Relaxed structures: amorphous SiO2/HfO2 with an oxide layer of 75% Ti and 25% Nd

Each slab has the added oxide between SiO2 below and HfO2 above. Learned potentials melted, quenched and relaxed it. DFT then relaxed only its middle, for up to 12 steps.

A slab (Hf24Nd2O111Si24Ti6), relaxed in r2SCAN:
167
Lattice="10.5 0 0 0 10.5 0 0 0 29" pbc="T T F"
O 0.204 5.249 5.196
O 2.096 7.242 5.329
O 9.776 2.42 5.451
O 7.37 8.236 5.534
O 7.091 1.838 5.596
O 10 7.893 5.551
O 4.869 7.239 5.665
O 8.949 10.359 5.66
Si 0.604 6.722 5.816
Si 10.411 3.842 6.033
Si 8.625 1.405 6.082
Si 8.78 8.806 6.133
O 4.255 3.054 6.201
Si 3.409 7.758 6.174
O 3.461 9.398 6.198
Si 6.324 7.329 6.387
Si 5.748 2.313 6.484
O 1.421 3.504 6.616
O 7.015 5.874 6.576
O 9.135 4.276 6.945
O 5.224 0.851 7.005
Si 2.862 2.906 7.122
Si 3.783 0.12 7.229
O 2.651 1.291 7.192
O 6.499 3.457 7.356
Si 7.624 4.631 7.4
O 0.657 6.54 7.434
O 8.755 1.414 7.726
O 3.221 7.095 7.652
O 8.639 8.682 7.781
O 6.136 8.044 7.85
Si 1.826 6.92 8.475
O 3.176 3.6 8.581
Si 7.291 8.768 8.74
O 3.758 9.966 8.69
O 7.843 4.937 8.963
O 7.026 10.352 8.988
Si 8.195 0.966 9.167
O 1.678 8.341 9.26
O 1.938 5.78 9.57
O 7.575 2.306 9.827
Si 2.397 4.263 9.819
Si 2.572 9.611 9.775
O 9.373 0.29 10.026
O 1.519 0.312 10.052
O 1.066 3.422 10.1
O 7.566 7.97 10.135
Si 7.771 3.869 10.186
Si 0.183 0.388 10.992
O 9.142 4.025 11.008
O 6.512 4.293 11.112
O 3.377 4.387 11.107
O 3.322 9.358 11.192
Si 0.058 3.367 11.371
O 4.213 6.957 11.517
O 10.494 1.818 11.749
Si 7.245 8.032 11.738
O 5.885 8.929 11.804
Si 4.36 8.497 12.048
Si 3.688 5.58 12.145
O 0.222 9.801 12.157
O 6.893 6.561 12.426
O 0.655 4.229 12.563
Si 6.497 5 12.552
O 8.355 8.614 12.696
O 4.908 4.971 13.095
O 2.461 5.982 13.093
O 7.425 4.175 13.571
Si 1.159 5.219 13.704
O 4.141 8.653 13.676
Hf 9.586 9.758 13.81
O 8.015 0.425 14.225
O 0.028 6.243 14.196
O 2.969 1.125 14.326
O 0.196 0.796 14.615
O 1.782 4.314 14.903
Ti 3.871 9.981 14.983
O 5.327 0.569 15.095
Si 1.623 0.964 15.242
O 9.597 3.832 15.158
Nd 4.001 3.674 15.375
Ti 7.656 4.076 15.39
O 9.915 8.499 15.353
O 5.968 4.779 15.587
Ti 7.029 0.464 15.666
Nd 5.651 7.133 15.73
Ti 9.819 6.788 15.825
O 2.12 10.033 15.923
O 7.444 2.362 16.166
O 8.147 5.87 16.217
O 7.239 9.182 16.203
O 1.737 2.227 16.313
Ti 0.414 3.79 16.275
O 3.665 5.938 16.292
O 4.165 8.814 16.442
O 0.534 5.706 16.776
O 9.661 3.423 17.702
O 4.205 3.518 17.668
Hf 2.489 5.816 17.84
O 9.086 0.431 17.902
O 6.629 0.538 17.932
O 3.915 0.653 17.881
O 9.161 7.511 17.86
Hf 2.663 9.456 17.892
O 6.521 7.321 17.96
O 1.682 7.655 17.988
O 1.642 3.976 18.102
O 7.04 4.167 18.132
O 1.395 0.512 18.195
Hf 7.907 9.235 18.175
Hf 7.997 2.197 18.253
Ti 7.857 5.872 18.328
Hf 2.672 2.183 18.395
O 4.109 5.842 19.179
O 4.119 9.089 19.332
Hf 5.245 0.507 19.411
Hf 5.316 3.963 19.358
Hf 0.126 7.543 19.444
Hf 10.423 0.434 19.527
Hf 0.062 3.949 19.496
O 9.253 5.613 19.475
Hf 5.272 7.468 19.567
O 9.339 9.179 19.715
O 9.316 2.222 19.829
O 6.6 2.255 19.839
O 4.114 2.274 19.852
O 1.284 5.787 19.893
O 1.352 9.212 19.943
O 6.622 9.227 19.868
O 1.352 2.286 19.982
O 6.614 5.796 19.953
O 0.205 0.495 21.591
O 5.454 0.494 21.592
O 0.205 3.993 21.588
O 5.454 3.994 21.594
O 0.204 7.5 21.59
O 5.455 7.493 21.59
O 2.733 0.498 21.785
O 7.983 0.491 21.791
O 2.733 3.997 21.787
O 7.981 3.99 21.787
O 2.732 7.499 21.782
O 7.982 7.495 21.789
Hf 1.619 2.247 22.073
Hf 6.867 2.241 22.077
Hf 1.619 5.749 22.071
Hf 6.868 5.743 22.076
Hf 1.616 9.248 22.072
Hf 6.868 9.244 22.076
Hf 4.202 0.495 23.177
Hf 9.456 0.493 23.179
Hf 4.204 3.996 23.178
Hf 9.455 3.992 23.174
Hf 4.202 7.497 23.174
Hf 9.455 7.496 23.177
O 0.25 2.247 23.547
O 0.251 5.748 23.544
O 5.501 5.748 23.55
O 0.246 9.248 23.546
O 5.493 9.244 23.544
O 3.057 2.248 23.602
O 5.499 2.244 23.55
O 8.308 2.244 23.604
O 3.058 5.749 23.598
O 8.31 5.743 23.599
O 3.052 9.248 23.601
O 8.303 9.244 23.609

A slab (Hf24Nd2O111Si24Ti6), relaxed in r2SCAN:
167
Lattice="10.5 0 0 0 10.5 0 0 0 29" pbc="T T F"
O 5.003 0.852 5.249
O 7.592 0.254 5.258
O 8.409 8.034 5.263
O 2.281 0.068 5.535
O 10.147 10.115 5.484
O 7.334 5.437 5.636
O 4.732 4.597 5.698
O 6.743 2.852 5.804
Si 8.635 9.6 5.786
Si 6.46 1.243 5.918
Si 3.574 0.929 6.047
O 3.147 2.494 6.002
O 2.041 4.934 5.972
O 9.927 5.965 6.069
Si 8.407 6.592 6.094
Si 6.264 4.363 6.253
Si 3.355 4.049 6.387
Si 0.918 10.482 6.433
Si 0.693 5.272 6.84
O 0.814 1.424 7.155
O 8.428 9.501 7.395
O 3.861 0.274 7.523
O 6.341 0.931 7.511
O 0.218 3.897 7.504
O 7.872 6.981 7.586
O 0.94 9.397 7.637
O 5.873 8.886 7.702
O 6.105 4.55 7.885
O 3.555 4.084 8.012
O 1.153 6.205 8.067
Si 7.405 8.448 8.091
Si 0.314 2.493 8.245
Si 5.293 10.36 8.163
O 9.287 2.164 8.639
Si 4.897 4.13 8.926
Si 0.473 9.468 9.267
O 1.357 2.784 9.447
Si 1.006 6.562 9.592
O 9.653 10.323 9.595
O 5.354 0.126 9.742
O 5.191 2.734 9.683
O 0.179 7.919 9.704
O 7.452 8.333 9.681
O 4.581 5.179 10.105
O 2.43 6.641 10.301
Ti 9.217 1.446 10.361
O 0.189 5.325 10.42
Si 5.864 1.5 10.472
O 7.484 1.693 10.477
O 1.467 10.061 10.461
Si 0.909 3.731 10.696
Si 3.308 5.497 11.05
O 10.196 2.912 11.315
O 2.311 4.215 11.346
Si 7.308 8.215 11.276
O 6.041 7.346 11.76
O 8.665 7.47 11.804
O 7.205 9.712 11.818
O 5.568 1.321 12.037
Si 1.015 10.264 12.043
Ti 9.677 6.042 12.122
O 10.075 0.56 12.227
O 3.809 6.104 12.42
O 8.66 4.727 12.552
O 2.115 0.671 12.843
O 0.909 8.828 12.756
Si 6.325 0.099 12.866
Si 5.327 6.453 12.914
O 6.069 5.005 12.992
O 0.465 6.366 13.36
O 5.229 9.775 13.616
O 7.538 0.727 13.787
Ti 9.555 1.534 13.963
Ti 7.446 4.389 13.981
Si 1.057 7.779 13.998
Si 2.032 1.38 14.321
O 0.811 2.462 14.368
O 5.165 7.055 14.375
O 2.607 7.702 14.446
O 8.566 2.925 14.522
O 3.591 1.742 14.674
O 6.059 2.919 14.855
O 3.597 4.256 14.966
O 8.12 5.658 14.996
Si 4.471 2.962 15.343
O 0.112 8.205 15.262
Nd 3.875 9.559 15.336
O 1.661 0.274 15.444
O 9.426 0.734 15.507
Ti 7.197 1.433 15.569
Hf 3.759 6.179 15.64
O 5.809 0.407 16.051
O 1.63 6.364 16.311
O 5.715 5.404 16.423
Nd 0.929 4.092 16.597
O 4.314 7.737 16.773
Hf 7.58 6.066 16.869
O 4.672 2.708 16.969
Ti 0.614 7.696 16.969
Hf 0.367 0.644 17.172
O 7.467 1.629 17.359
O 2.022 2.306 17.36
O 9.709 6.208 17.445
O 3.375 5.11 17.463
O 1.618 9.228 17.491
O 9.936 2.475 17.684
O 9.623 9.622 17.687
O 7.242 7.796 17.816
O 4.104 9.952 17.84
O 7.463 4.498 18.03
Hf 5.479 1.027 18.104
Hf 5.352 4.326 18.196
Hf 5.312 8.165 18.379
O 1.29 7.109 18.934
Hf 8.276 2.659 19.032
O 5.154 6.21 18.98
O 6.39 9.922 18.959
O 1.285 4.496 19.084
O 1.179 0.743 19.212
O 6.148 2.633 19.174
Hf 2.982 5.968 19.227
Hf 8.348 9.431 19.163
Hf 2.596 9.772 19.213
Hf 2.196 2.568 19.336
Hf 10.175 5.977 19.398
O 3.741 1.034 19.684
O 3.686 8.014 19.747
O 8.839 0.81 19.785
O 3.789 4.072 19.764
O 9.253 4.253 19.874
O 9.216 7.731 19.859
O 2.542 2.543 21.456
O 7.79 2.546 21.467
O 2.539 6.047 21.46
O 7.786 6.049 21.473
O 2.537 9.538 21.456
O 7.785 9.542 21.469
O 5.071 2.542 21.657
O 10.318 2.544 21.661
O 5.069 6.043 21.654
O 10.315 6.044 21.661
O 5.066 9.54 21.662
O 10.314 9.54 21.665
Hf 3.957 0.791 21.939
Hf 3.955 4.292 21.939
Hf 3.952 7.79 21.942
Hf 9.205 0.792 21.951
Hf 9.203 4.293 21.953
Hf 9.199 7.792 21.955
Hf 1.295 2.54 23.044
Hf 1.29 6.041 23.047
Hf 1.294 9.538 23.046
Hf 6.54 2.541 23.05
Hf 6.535 6.041 23.054
Hf 6.539 9.54 23.054
O 2.588 0.789 23.41
O 7.835 0.794 23.422
O 2.588 4.288 23.413
O 7.835 4.289 23.428
O 2.588 7.794 23.42
O 7.835 7.796 23.433
O 0.148 0.792 23.473
O 5.393 0.793 23.473
O 0.147 4.294 23.475
O 5.392 4.294 23.47
O 0.146 7.789 23.477
O 5.392 7.788 23.473

A slab (Hf24Nd2O111Si24Ti6), relaxed in r2SCAN:
167
Lattice="10.5 0 0 0 10.5 0 0 0 29" pbc="T T F"
O 1.678 7.81 5.134
O 2.26 10.498 5.367
O 1.025 2.388 5.577
O 1.518 5.007 5.632
O 9.948 6.637 5.599
O 4.038 8.484 5.786
O 7.526 5.428 5.905
Si 1.042 6.544 5.916
Si 2.509 8.99 5.892
Si 2.102 1.363 6.242
O 3.497 2.172 6.232
O 5.747 3.474 6.307
O 9.637 4.157 6.325
O 5.216 6.1 6.267
O 5.687 0.768 6.392
Si 0.705 3.779 6.352
Si 9.001 5.64 6.454
Si 4.978 2.168 6.846
Si 6.244 4.941 6.753
Si 4.938 7.596 6.795
O 6.199 8.6 7.067
O 2.074 9.091 7.445
O 1.365 6.654 7.515
Si 6.011 10.142 7.533
O 1.629 1.094 7.791
O 8.922 6.267 7.946
O 0.963 3.523 7.954
O 7.383 0.137 8.201
O 4.189 7.248 8.163
O 9.574 1.588 8.25
O 6.573 4.87 8.36
Si 1.471 7.997 8.44
O 4.911 2.234 8.49
Si 0.591 2.062 8.594
O 4.709 10.22 8.559
O 10.448 8.305 8.867
Si 8.236 1.189 9.069
Si 9.472 7.048 9.227
O 7.47 2.581 9.392
Si 4.528 0.999 9.538
O 3.574 5.399 9.708
Si 3.779 7.002 9.693
Si 6.945 4.076 9.751
O 2.311 7.799 9.798
O 10.303 5.983 10.148
O 8.22 7.62 10.113
O 0.853 2.019 10.179
O 3.081 0.6 10.265
O 8.75 0.421 10.38
O 3.25 3.016 10.693
O 5.634 4.081 10.699
O 8.099 4.773 10.663
O 5.538 1.062 10.794
Si 4.059 4.398 10.867
O 4.532 7.624 10.932
Si 2.23 1.829 10.985
Si 9.505 5.244 11.37
Si 8.231 7.762 11.722
Si 8.838 0.189 11.971
Nd 3.123 9.018 12.076
O 9.1 9.059 12.168
O 10.21 4.173 12.266
O 3.591 5.001 12.265
Si 5.825 0.834 12.382
O 9.194 6.583 12.374
O 7.359 0.43 12.539
O 2.038 1.461 12.518
O 6.821 7.674 12.453
O 9.836 1.127 12.75
O 1.848 7.207 13.009
O 4.923 10.179 13.008
O 0.936 9.634 13.057
O 5.6 2.186 13.264
Ti 3.282 6.102 13.645
Si 1.444 0.527 13.749
Hf 0.141 7.933 13.901
O 4.199 7.9 14.047
Nd 9.595 2.966 14.055
O 5.214 5.657 14.144
Ti 6.058 7.329 14.059
O 2.804 10.4 14.401
Si 6.309 2.424 14.719
O 7.41 3.611 14.665
O 2.261 5.195 14.718
O 0.806 1.411 14.929
O 9.27 9.332 14.888
O 6.381 8.932 15.123
O 6.984 1.042 15.215
O 7.253 6.427 15.202
Hf 4.462 9.778 15.207
O 10.057 6.204 15.272
O 1.02 8.316 15.608
O 5.224 3.126 15.739
Ti 6.027 4.956 15.776
Ti 7.81 9.913 15.89
O 10.397 3.466 16.17
Hf 1.118 5.06 16.303
O 4.301 0.734 16.657
O 4.743 5.695 16.724
Hf 8.619 6.45 16.713
Ti 10.46 9.274 16.722
O 9.491 0.541 16.832
O 2.392 3.402 16.754
O 4.018 8.702 16.853
Hf 0.991 1.872 17.034
O 8.425 8.386 16.962
Ti 3.992 2.513 17.34
O 1.415 10.337 17.303
O 7.2 5.075 17.372
O 2.26 6.186 17.577
O 7.036 0.065 17.671
O 10.129 5.581 17.878
Hf 4.279 6.954 18.194
Hf 3.277 10.102 18.195
O 10.48 8.361 18.294
O 2.723 1.601 18.391
Hf 8.51 1.281 18.462
O 5.191 3.085 18.499
O 6.015 7.838 18.613
O 10.372 2.365 18.683
Hf 1.202 7.037 18.975
O 2.832 8.213 19.088
O 7.939 3.024 19.152
Hf 6.421 4.466 19.321
Hf 6.459 9.532 19.382
Hf 9.761 4.232 19.471
O 4.732 10.416 19.62
O 4.807 5.657 19.696
O 8.186 0.086 19.934
O 8.183 5.431 19.913
O 0.935 5.345 19.978
O 2.89 9.395 21.543
O 6.387 9.398 21.544
O 9.89 9.4 21.542
O 2.888 4.145 21.554
O 6.39 4.145 21.556
O 9.89 4.147 21.558
O 2.889 1.421 21.738
O 6.389 1.422 21.741
O 9.889 1.426 21.739
O 2.89 6.669 21.749
O 6.39 6.67 21.747
O 9.89 6.672 21.738
Hf 1.138 0.307 22.025
Hf 4.638 0.305 22.024
Hf 8.139 0.308 22.024
Hf 1.138 5.555 22.038
Hf 4.639 5.555 22.039
Hf 8.14 5.554 22.04
Hf 2.889 2.887 23.134
Hf 6.389 2.887 23.136
Hf 9.889 2.888 23.137
Hf 2.89 8.143 23.13
Hf 6.39 8.144 23.13
Hf 9.89 8.142 23.125
O 1.14 4.181 23.51
O 4.638 4.181 23.509
O 8.138 4.18 23.512
O 1.138 9.433 23.496
O 4.637 9.434 23.497
O 8.136 9.433 23.493
O 1.139 1.738 23.556
O 4.637 1.739 23.554
O 8.139 1.738 23.558
O 1.135 6.993 23.56
O 4.64 6.994 23.563
O 8.143 6.995 23.56

A slab (Hf24Nd2O111Si24Ti6), relaxed in r2SCAN:
167
Lattice="10.5 0 0 0 10.5 0 0 0 29" pbc="T T F"
O 0.426 2.668 5.145
O 5.72 2.302 5.21
O 3.056 2.138 5.267
O 8.345 2.953 5.297
O 6.562 4.777 5.776
Si 6.883 3.196 5.905
Si 9.728 3.36 6.005
Si 4.426 1.811 6.058
Si 1.737 2.535 6.101
O 10.031 4.957 6.13
O 4.343 6.039 6.1
O 3.531 8.483 6.178
O 1.696 6.511 6.279
O 4.562 0.267 6.434
Si 3.181 6.99 6.68
Si 5.746 5.693 6.824
O 1.871 3.975 6.869
Si 0.891 5.282 6.971
O 1.403 1.349 7.177
O 6.633 6.939 7.312
Si 4.098 9.515 7.301
O 4.299 2.592 7.481
O 6.863 2.815 7.5
O 9.836 2.84 7.56
O 9.449 0.381 8.034
Si 0.095 1.511 8.132
O 5.412 4.876 8.186
O 5.341 8.984 8.19
Si 5.512 3.273 8.3
O 3.284 7.019 8.315
O 7.892 8.933 8.362
O 0.522 5.616 8.509
Si 6.588 8.017 8.517
O 2.936 9.624 8.453
Si 8.685 10.046 9.229
Si 2.681 8.214 9.274
O 1.135 7.842 9.524
O 0.438 1.862 9.638
O 5.704 2.915 9.834
Si 0.308 6.482 9.834
O 9.224 6.76 9.919
O 6.629 7.329 9.966
O 7.628 0.26 10.275
O 7.378 4.887 10.321
O 9.843 9.548 10.259
Si 7.809 6.407 10.583
O 2.627 1.296 10.793
O 3.337 8.312 10.764
Si 6.355 3.835 11.005
Si 1.107 1.839 11.075
O 0.8 5.798 11.226
O 5.335 0.903 11.279
Si 6.735 0.14 11.638
O 5.029 4.563 11.648
Si 3.85 1.078 11.819
O 0.991 3.264 11.78
Si 10.361 9.757 11.775
O 0.314 0.792 12.006
O 6.235 9.147 12.042
O 1.157 8.848 12.109
O 7.121 3.082 12.161
O 7.996 6.679 12.163
Si 2.733 8.761 12.214
Si 1.143 4.742 12.424
O 3.55 10.172 12.633
O 3.784 2.384 12.761
Si 4.063 3.994 12.795
O 2.724 4.864 12.811
O 9.256 9.325 12.837
O 7.364 0.641 13.074
O 3.306 7.906 13.454
O 5.655 6.71 13.6
Si 7.317 6.655 13.588
Hf 5.176 8.687 13.629
O 0.295 4.931 13.784
O 4.845 3.976 14.244
Nd 7.092 2.815 14.319
Ti 8.499 10.005 14.348
O 7.489 5.305 14.443
O 7.518 8.038 14.486
O 9.756 0.649 14.956
O 1.804 9.775 15.334
Ti 5.587 5.624 15.357
O 5.105 9.409 15.419
O 7.337 0.58 15.571
O 1.865 3.335 15.691
O 3.914 5.924 15.738
O 9.071 3.128 15.77
Hf 0.243 4.489 15.759
O 9.403 8.903 15.813
Hf 3.778 3.411 16.074
O 4.578 1.654 16.289
Nd 2.928 8.039 16.3
Ti 0.388 10.033 16.278
O 5.775 4.171 16.503
Ti 8.829 1.518 16.59
O 9.314 5.879 16.62
Hf 8.151 7.554 16.614
O 1.521 5.886 16.702
O 6.321 6.652 16.744
Hf 5.715 0.156 16.993
O 10.333 0.989 17.435
O 0.906 8.808 17.624
O 7.327 1.625 17.726
O 7.182 9.156 17.661
O 4.212 9.416 17.843
O 0.22 4.072 18.002
O 3.69 4.119 18.026
Hf 5.605 5.332 18.351
Ti 1.93 5.496 18.435
O 7.493 4.505 18.473
Ti 9.282 5.358 18.567
O 3.259 6.794 18.569
O 8.535 7.121 18.657
O 0.5 6.468 19.187
O 5.358 1.73 19.292
O 5.771 7.077 19.401
O 2.054 1.758 19.473
Hf 7.202 2.679 19.493
Hf 0.406 8.438 19.52
Hf 0.314 2.758 19.625
Hf 4.058 8.434 19.553
Hf 7.318 8.51 19.58
O 9.039 1.926 19.739
Hf 3.716 2.78 19.67
O 9.169 9.349 20.045
O 5.506 4.217 20.051
O 2.078 4.315 20.052
O 9.391 4.465 20.144
O 2.179 9.19 20.074
O 5.677 9.568 20.123
O 0.388 3.057 21.732
O 3.89 3.057 21.729
O 7.397 3.055 21.732
O 0.387 8.308 21.721
O 3.889 8.309 21.722
O 7.393 8.304 21.724
O 0.387 0.335 21.916
O 3.891 0.335 21.918
O 7.391 0.332 21.913
O 0.386 5.582 21.924
O 3.887 5.581 21.925
O 7.39 5.581 21.924
Hf 2.135 4.467 22.215
Hf 5.638 4.469 22.216
Hf 9.138 4.464 22.219
Hf 2.137 9.721 22.202
Hf 5.639 9.718 22.206
Hf 9.139 9.714 22.202
Hf 0.387 1.8 23.311
Hf 3.89 1.804 23.311
Hf 7.391 1.797 23.311
Hf 0.386 7.056 23.308
Hf 3.886 7.057 23.308
Hf 7.389 7.054 23.311
O 9.137 0.648 23.732
O 2.138 0.653 23.73
O 5.643 0.653 23.734
O 2.14 3.094 23.686
O 5.637 3.095 23.686
O 9.139 3.092 23.694
O 2.135 5.907 23.738
O 5.638 5.909 23.738
O 9.136 5.905 23.741
O 2.135 8.348 23.674
O 5.634 8.349 23.68
O 9.138 8.347 23.68

A slab (Hf24Nd2O111Si24Ti6), relaxed in r2SCAN:
167
Lattice="10.5 0 0 0 10.5 0 0 0 29" pbc="T T F"
O 8.34 2.939 5.193
O 9.342 5.638 5.433
O 2.795 9.296 5.623
O 4.373 0.968 5.781
O 0.444 3.66 5.791
O 0.24 7.899 5.757
Si 9.357 4.074 5.879
O 2.63 5.498 5.898
O 7.881 7.636 6.154
O 5.598 9.187 6.204
O 5.832 3.13 6.322
Si 9.432 7.019 6.3
Si 4.148 9.952 6.329
O 2.979 3.093 6.398
Si 1.805 4.212 6.523
O 5.072 6.774 6.491
Si 1.552 8.604 6.496
Si 4.413 2.364 6.63
Si 7.42 2.819 6.601
Si 6.339 7.835 6.768
Si 3.541 6.37 6.946
O 8.438 3.956 7.277
O 2.469 7.542 7.361
O 0.802 9.751 7.36
O 7.462 1.465 7.535
O 9.897 6.681 7.84
O 3.784 10.035 7.921
O 1.189 4.68 7.98
O 4.423 2.023 8.218
O 3.766 5.393 8.221
O 6.7 7.83 8.345
Si 0.62 0.262 8.599
O 9.77 1.144 8.585
O 1.883 1.278 8.6
Si 3.447 0.871 8.783
Si 0.252 5.694 8.841
Si 8.202 1.289 8.989
O 0.955 6.886 9.647
Si 4.12 5.557 9.831
O 10.117 4.668 9.897
Si 6.269 7.693 9.889
O 7.831 10.456 9.912
O 8.033 2.586 9.957
O 5.593 6.21 10.036
O 0.82 10 10.006
O 3.66 0.469 10.318
O 5.234 8.849 10.423
O 3.864 4.106 10.529
O 7.674 7.904 10.641
O 3.186 6.545 10.727
Si 1.653 6.849 11.081
Si 8.017 9.43 11.242
Si 4.669 10.119 11.264
Si 0.22 4.368 11.363
O 1.476 3.302 11.535
Si 0.611 9.57 11.524
Si 8.19 2.741 11.577
O 5.739 0.738 11.732
O 9.569 9.313 11.697
O 1.511 8.255 11.819
Si 3.076 3.639 11.878
O 0.816 5.754 11.954
O 9.431 3.754 12.098
O 6.789 3.317 12.175
O 8.662 1.402 12.295
O 3.855 2.449 12.623
O 7.157 9.375 12.589
O 3.825 9.638 12.573
O 1.298 0.052 12.698
Ti 5.664 2.089 12.907
O 3.031 4.824 12.984
Si 2.567 9.906 13.556
Nd 10.156 1.906 13.915
O 9.864 7.343 13.925
Nd 7.584 7.974 14.274
O 9.589 10.35 14.435
O 2.312 8.596 14.505
O 6.135 1.726 14.617
Si 3.116 4.716 14.593
O 3.102 0.402 14.774
O 8.898 3.578 14.882
O 4.644 4.771 15.041
Ti 0.633 7.191 15.027
O 2.276 3.412 15.22
O 5.279 7.803 15.193
O 2.216 5.921 15.254
O 7.211 5.862 15.644
Hf 3.946 9.062 15.918
O 10.354 5.669 15.972
Ti 8.597 4.704 16.142
Ti 9.346 10.037 16.14
O 7.887 9.098 16.166
O 0.693 1.281 16.3
O 0.219 8.456 16.343
Hf 2.768 1.696 16.402
Hf 5.256 6.138 16.411
Hf 6.519 1.747 16.556
O 5.38 10.313 16.689
O 8.575 1.236 16.809
Hf 1.427 4.767 17.003
O 4.561 2.383 17.093
O 7.37 3.553 17.172
O 3.731 7.693 17.28
O 3.49 5.09 17.471
O 10.062 3.618 17.593
O 3.027 10.43 17.635
Ti 10.336 1.816 17.846
O 8.778 6.87 17.849
O 2.061 2.972 17.865
O 9.794 10.043 18.106
O 1.228 6.329 18.315
O 5.933 6.351 18.269
Hf 10.359 7.975 18.276
O 6.593 1.107 18.668
Hf 5.025 10.302 18.715
Hf 3.919 3.494 18.881
Hf 3.017 6.994 19.086
O 6.6 9.029 19.113
O 0.977 1.099 19.211
Hf 7.697 3.439 19.248
O 5.801 3.648 19.244
Hf 7.466 6.996 19.275
O 1.498 8.664 19.326
Hf 8.152 10.363 19.273
Ti 2.195 10.39 19.472
O 8.948 1.767 19.645
O 3.852 1.347 19.701
O 8.462 5.167 19.771
O 9.02 8.508 19.845
O 3.928 8.828 19.77
O 3.647 5.253 19.89
O 2.493 3.404 21.436
O 7.745 3.403 21.426
O 2.495 6.902 21.437
O 7.746 6.903 21.426
O 2.493 10.405 21.437
O 7.744 10.404 21.427
O 5.019 3.399 21.631
O 10.272 3.4 21.626
O 5.02 6.898 21.63
O 10.273 6.901 21.624
O 5.019 10.399 21.631
O 10.271 10.399 21.628
Hf 3.906 1.65 21.923
Hf 9.158 1.649 21.911
Hf 3.906 5.149 21.923
Hf 9.158 5.15 21.911
Hf 3.908 8.649 21.922
Hf 9.159 8.649 21.911
Hf 1.241 3.399 23.019
Hf 6.495 3.398 23.013
Hf 1.241 6.899 23.018
Hf 6.495 6.898 23.012
Hf 1.241 10.398 23.019
Hf 6.495 10.398 23.013
O 0.095 1.649 23.439
O 5.349 1.648 23.444
O 2.536 1.652 23.395
O 7.788 1.652 23.383
O 2.535 5.149 23.394
O 5.348 5.149 23.444
O 0.094 5.15 23.44
O 7.788 5.151 23.381
O 0.094 8.648 23.441
O 5.348 8.648 23.444
O 2.536 8.651 23.393
O 7.787 8.65 23.381
